Relaxed structures from a DFT study of CH2OH adsorbed on Ru(10-11)

They can include metastable forms and reference structures, such as a clean host or a free molecule. Learned potentials proposed many of the starting structures, and made any amorphous part.

A slab (CH3ORu56), relaxed in rev-vdW-DF2 with the first 28 atoms held:
61
Lattice="9.7555 0 0 -4.8777 9.4871 0 0 0 22.5" pbc="T T F"
Ru 3.493 0 6
Ru 8.371 1.355 6
Ru 3.493 2.711 6
Ru -1.385 4.066 6
Ru 3.493 5.421 6
Ru -1.385 6.777 6
Ru 3.493 8.132 6
Ru 0.866 0 6.343
Ru 5.743 1.355 6.343
Ru 0.866 2.711 6.343
Ru 5.744 4.066 6.343
Ru 0.866 5.421 6.343
Ru 5.744 6.777 6.343
Ru 0.866 8.132 6.343
Ru 7.241 0 8.058
Ru 2.363 1.355 8.058
Ru 7.241 2.711 8.058
Ru 2.363 4.066 8.058
Ru -2.515 5.421 8.058
Ru 2.363 6.777 8.058
Ru -2.515 8.132 8.058
Ru 4.614 0 8.401
Ru -0.264 1.355 8.401
Ru 4.614 2.711 8.401
Ru -0.264 4.066 8.401
Ru 4.614 5.421 8.401
Ru -0.264 6.777 8.401
Ru 4.614 8.132 8.401
Ru 1.218 0.01 10.132
Ru 1.23 8.143 10.149
Ru 6.111 1.36 10.153
Ru 1.228 2.716 10.152
Ru 6.103 4.077 10.153
Ru 1.228 5.428 10.152
Ru 6.11 6.787 10.153
Ru 8.37 0.007 10.482
Ru 3.478 1.356 10.483
Ru -1.4 2.723 10.486
Ru 3.481 4.071 10.485
Ru -1.407 5.437 10.501
Ru 3.486 6.778 10.481
Ru -1.414 8.142 10.502
Ru 5.027 0.004 12.145
Ru 0.16 1.353 12.139
Ru 5.013 2.709 12.143
Ru 0.138 4.074 12.15
Ru 5.026 5.427 12.144
Ru 0.165 6.782 12.134
Ru 5.002 8.139 12.13
Ru 7.236 1.365 12.428
Ru 2.351 2.728 12.428
Ru 7.227 4.054 12.43
Ru 2.357 5.419 12.427
Ru 2.355 8.142 12.427
Ru 2.376 0.02 12.542
Ru -2.495 6.781 12.484
C -2.32 8.817 14.524
O -2.244 7.349 14.598
H -1.312 7.097 14.762
H -1.434 9.243 15.016
H -3.238 9.097 15.061

A slab (CH3ORu56), relaxed in rev-vdW-DF2 with the first 28 atoms held:
61
Lattice="9.7555 0 0 -4.8777 9.4871 0 0 0 22.5" pbc="T T F"
Ru 3.493 0 6
Ru 8.371 1.355 6
Ru 3.493 2.711 6
Ru -1.385 4.066 6
Ru 3.493 5.421 6
Ru -1.385 6.777 6
Ru 3.493 8.132 6
Ru 0.866 0 6.343
Ru 5.743 1.355 6.343
Ru 0.866 2.711 6.343
Ru 5.744 4.066 6.343
Ru 0.866 5.421 6.343
Ru 5.744 6.777 6.343
Ru 0.866 8.132 6.343
Ru 7.241 0 8.058
Ru 2.363 1.355 8.058
Ru 7.241 2.711 8.058
Ru 2.363 4.066 8.058
Ru -2.515 5.421 8.058
Ru 2.363 6.777 8.058
Ru -2.515 8.132 8.058
Ru 4.614 0 8.401
Ru -0.264 1.355 8.401
Ru 4.614 2.711 8.401
Ru -0.264 4.066 8.401
Ru 4.614 5.421 8.401
Ru -0.264 6.777 8.401
Ru 4.614 8.132 8.401
Ru 6.101 4.072 10.149
Ru 1.221 5.432 10.149
Ru 1.231 8.141 10.148
Ru 1.223 0.01 10.161
Ru 6.098 1.36 10.151
Ru 1.224 2.722 10.151
Ru 6.103 6.778 10.158
Ru 8.369 0 10.488
Ru 3.475 1.359 10.498
Ru 8.353 2.723 10.482
Ru 3.47 4.069 10.486
Ru -1.405 5.432 10.499
Ru 3.495 6.79 10.489
Ru -1.404 8.134 10.489
Ru 5.013 0.001 12.146
Ru 0.11 1.402 12.134
Ru 5.013 2.712 12.149
Ru 4.997 5.399 12.136
Ru 0.142 6.787 12.142
Ru 0.136 4.08 12.151
Ru 5.04 8.161 12.197
Ru 7.215 1.353 12.424
Ru 2.344 2.741 12.427
Ru 7.217 4.051 12.425
Ru 2.344 5.438 12.427
Ru 2.337 8.139 12.421
Ru 2.354 0.049 12.459
Ru -2.488 6.736 12.455
C -3.773 8.424 14.111
H -3.015 9.245 14.374
O -3.078 7.195 14.54
H 5.991 6.51 14.699
H 5.149 8.644 14.798

A slab (CH3ORu56), relaxed in rev-vdW-DF2 with the first 28 atoms held:
61
Lattice="9.7555 0 0 -4.8777 9.4871 0 0 0 22.5" pbc="T T F"
Ru 3.493 0 6
Ru 8.371 1.355 6
Ru 3.493 2.711 6
Ru -1.385 4.066 6
Ru 3.493 5.421 6
Ru -1.385 6.777 6
Ru 3.493 8.132 6
Ru 0.866 0 6.343
Ru 5.743 1.355 6.343
Ru 0.866 2.711 6.343
Ru 5.744 4.066 6.343
Ru 0.866 5.421 6.343
Ru 5.744 6.777 6.343
Ru 0.866 8.132 6.343
Ru 7.241 0 8.058
Ru 2.363 1.355 8.058
Ru 7.241 2.711 8.058
Ru 2.363 4.066 8.058
Ru -2.515 5.421 8.058
Ru 2.363 6.777 8.058
Ru -2.515 8.132 8.058
Ru 4.614 0 8.401
Ru -0.264 1.355 8.401
Ru 4.614 2.711 8.401
Ru -0.264 4.066 8.401
Ru 4.614 5.421 8.401
Ru -0.264 6.777 8.401
Ru 4.614 8.132 8.401
Ru 6.099 1.36 10.149
Ru 1.23 5.434 10.147
Ru 1.224 8.138 10.148
Ru 1.224 0.018 10.155
Ru 1.221 2.718 10.151
Ru 6.103 4.075 10.152
Ru 6.109 6.783 10.171
Ru 3.471 1.354 10.496
Ru 8.351 2.712 10.49
Ru 3.473 4.068 10.481
Ru -1.387 5.405 10.458
Ru 3.493 6.791 10.494
Ru -1.41 8.139 10.491
Ru 3.497 9.479 10.498
Ru 5.022 0.001 12.142
Ru 0.119 1.389 12.145
Ru 5.015 2.712 12.145
Ru 0.122 4.084 12.144
Ru 4.992 5.393 12.138
Ru 0.113 6.776 12.143
Ru 5.01 8.133 12.204
Ru 7.214 1.365 12.427
Ru 2.338 2.743 12.42
Ru 7.22 4.073 12.427
Ru 2.335 5.433 12.426
Ru 2.323 8.136 12.424
Ru 2.389 0.065 12.451
Ru -2.54 6.775 12.48
C -3.515 7.689 14.138
H 5.131 8.008 14.178
O -2.804 8.914 14.568
H -1.902 8.641 14.836
H -3.472 6.934 14.942

A slab (CH3ORu56), relaxed in rev-vdW-DF2 with the first 28 atoms held:
61
Lattice="9.7555 0 0 -4.8777 9.4871 0 0 0 22.5" pbc="T T F"
Ru 3.493 0 6
Ru 8.371 1.355 6
Ru 3.493 2.711 6
Ru -1.385 4.066 6
Ru 3.493 5.421 6
Ru -1.385 6.777 6
Ru 3.493 8.132 6
Ru 0.866 0 6.343
Ru 5.743 1.355 6.343
Ru 0.866 2.711 6.343
Ru 5.744 4.066 6.343
Ru 0.866 5.421 6.343
Ru 5.744 6.777 6.343
Ru 0.866 8.132 6.343
Ru 7.241 0 8.058
Ru 2.363 1.355 8.058
Ru 7.241 2.711 8.058
Ru 2.363 4.066 8.058
Ru -2.515 5.421 8.058
Ru 2.363 6.777 8.058
Ru -2.515 8.132 8.058
Ru 4.614 0 8.401
Ru -0.264 1.355 8.401
Ru 4.614 2.711 8.401
Ru -0.264 4.066 8.401
Ru 4.614 5.421 8.401
Ru -0.264 6.777 8.401
Ru 4.614 8.132 8.401
Ru 6.098 4.08 10.148
Ru 6.106 6.787 10.139
Ru 1.232 8.136 10.146
Ru 1.225 0.005 10.152
Ru 6.1 1.364 10.154
Ru 1.222 2.72 10.153
Ru 1.23 5.435 10.152
Ru 8.353 0.004 10.486
Ru 3.474 1.361 10.482
Ru 8.353 2.718 10.479
Ru 3.473 4.076 10.486
Ru -1.4 5.439 10.5
Ru 3.482 6.781 10.483
Ru -1.393 8.127 10.501
Ru 5.024 0.019 12.14
Ru 0.131 1.362 12.147
Ru 5.003 2.716 12.146
Ru 0.137 4.062 12.143
Ru 5.028 5.423 12.147
Ru 5.025 8.14 12.142
Ru 0.1 6.787 12.213
Ru 2.344 0.032 12.423
Ru 7.224 1.37 12.427
Ru 2.341 2.715 12.427
Ru 7.218 4.039 12.418
Ru 2.376 5.419 12.43
Ru 2.375 8.143 12.428
Ru -2.52 6.791 12.493
C -0.278 6.807 14.296
O -1.735 6.706 14.544
H 0.02 7.768 14.738
H -1.937 5.789 14.821
H 0.22 5.978 14.82

A slab (CH3ORu56), relaxed in rev-vdW-DF2 with the first 28 atoms held:
61
Lattice="9.7555 0 0 -4.8777 9.4871 0 0 0 22.5" pbc="T T F"
Ru 3.493 0 6
Ru 8.371 1.355 6
Ru 3.493 2.711 6
Ru -1.385 4.066 6
Ru 3.493 5.421 6
Ru -1.385 6.777 6
Ru 3.493 8.132 6
Ru 0.866 0 6.343
Ru 5.743 1.355 6.343
Ru 0.866 2.711 6.343
Ru 5.744 4.066 6.343
Ru 0.866 5.421 6.343
Ru 5.744 6.777 6.343
Ru 0.866 8.132 6.343
Ru 7.241 0 8.058
Ru 2.363 1.355 8.058
Ru 7.241 2.711 8.058
Ru 2.363 4.066 8.058
Ru -2.515 5.421 8.058
Ru 2.363 6.777 8.058
Ru -2.515 8.132 8.058
Ru 4.614 0 8.401
Ru -0.264 1.355 8.401
Ru 4.614 2.711 8.401
Ru -0.264 4.066 8.401
Ru 4.614 5.421 8.401
Ru -0.264 6.777 8.401
Ru 4.614 8.132 8.401
Ru 1.22 0.005 10.149
Ru 6.095 6.783 10.136
Ru 6.096 1.365 10.16
Ru 1.227 2.715 10.154
Ru 6.115 4.076 10.166
Ru 1.222 5.441 10.158
Ru 1.216 8.126 10.171
Ru 8.339 0.007 10.488
Ru 3.478 1.354 10.483
Ru 8.343 2.712 10.481
Ru 3.478 4.072 10.479
Ru -1.406 5.434 10.482
Ru 3.475 6.783 10.482
Ru -1.397 8.132 10.489
Ru 5.017 0.016 12.148
Ru 0.134 1.361 12.14
Ru 5.011 2.724 12.144
Ru 0.164 4.037 12.1
Ru 4.989 5.426 12.135
Ru 5.009 8.141 12.137
Ru 0.119 6.772 12.209
Ru 2.341 0.007 12.422
Ru 7.223 1.369 12.432
Ru 2.36 2.704 12.43
Ru 2.371 5.416 12.431
Ru 2.359 8.139 12.437
Ru 7.262 4.079 12.478
Ru -2.554 6.833 12.479
C -1.875 5.722 14.139
O -0.467 6.069 14.319
H -2.023 4.629 14.42
H 0.078 5.248 14.404
H -2.453 6.284 14.899
